Relaxed point defects in CsCdP (Cmcm)

Each is one defect in a periodic cell, named by the atoms that it adds and removes. Nearby atoms may have rearranged, and its site needn't be the most stable one. Unless it was free, the lattice is the bulk crystal's, which may come from another functional.

One Cd vacancy (Cd23Cs24P24), relaxed in r2SCAN:
71
Lattice="7.4941 -8.8236 0 -7.4941 -8.8236 0 0 -17.6473 -20.6014" pbc="T T T"
P -6.913 -25.801 -19.909
Cs 4.329 -25.555 -19.177
Cs -0.117 -20.988 -19.042
Cs -0.168 -29.738 -18.856
P 3.513 -29.203 -18.89
P 0.385 -24.772 -18.925
Cs -3.438 -25.425 -18.844
P 3.634 -20.44 -18.818
Cd 0.302 -17.874 -17.645
Cd 0.315 -26.449 -17.184
Cd 3.609 -22.206 -17.178
Cd -3.913 -22.073 -17.18
P 0.092 -19.222 -15.62
P 0.101 -28.154 -15.473
P -3.805 -23.789 -15.485
Cs -0.023 -23.066 -15.525
Cs 3.819 -18.773 -15.478
Cs -3.637 -18.686 -15.531
P 3.737 -23.855 -15.423
Cs -0.049 -14.323 -15.403
Cd 0.045 -26.454 -13.754
Cd -3.778 -22.079 -13.766
Cd 0.033 -17.609 -13.834
Cd 3.764 -22.115 -13.741
Cs 0.031 -20.973 -12.066
P -0.02 -24.767 -12.02
P -3.703 -20.384 -12.046
P 3.776 -20.386 -12.048
Cs -3.76 -16.632 -12.025
Cs 3.741 -16.612 -12.043
P -0.007 -15.972 -12.044
Cs 0.032 -12.173 -11.994
Cd 0.001 -17.646 -10.301
Cd -3.746 -13.234 -10.301
Cd 3.748 -13.234 -10.301
Cd 0.001 -8.823 -10.301
Cs -0.031 -23.12 -8.608
P 0.009 -19.321 -8.557
Cs -3.74 -18.681 -8.559
Cs 3.761 -18.661 -8.576
P -3.775 -14.907 -8.554
P 3.704 -14.908 -8.555
P 0.022 -10.526 -8.581
Cs -0.03 -14.32 -8.536
Cd -3.763 -13.178 -6.86
Cd -0.032 -17.684 -6.767
Cd 3.78 -13.213 -6.836
Cd -0.044 -8.838 -6.847
Cs 0.05 -20.97 -5.198
P -3.736 -11.437 -5.179
Cs 3.639 -16.607 -5.07
Cs -3.818 -16.519 -5.123
Cs 0.024 -12.227 -5.077
P 3.807 -11.503 -5.116
P -0.1 -7.138 -5.128
P -0.091 -16.07 -4.981
Cd 3.914 -13.22 -3.422
Cd -3.608 -13.087 -3.423
Cd -0.314 -8.843 -3.417
Cd -0.301 -17.419 -2.956
P -3.633 -14.852 -1.783
Cs 3.439 -9.867 -1.757
P -0.384 -10.521 -1.676
P -3.512 -6.089 -1.711
Cs 0.17 -5.555 -1.745
Cs 0.118 -14.304 -1.559
Cs -4.328 -9.738 -1.425
P 6.914 -9.492 -0.692
Cd 0.001 -8.823 0
Cd -3.746 -4.411 0
Cd 3.748 -4.411 0
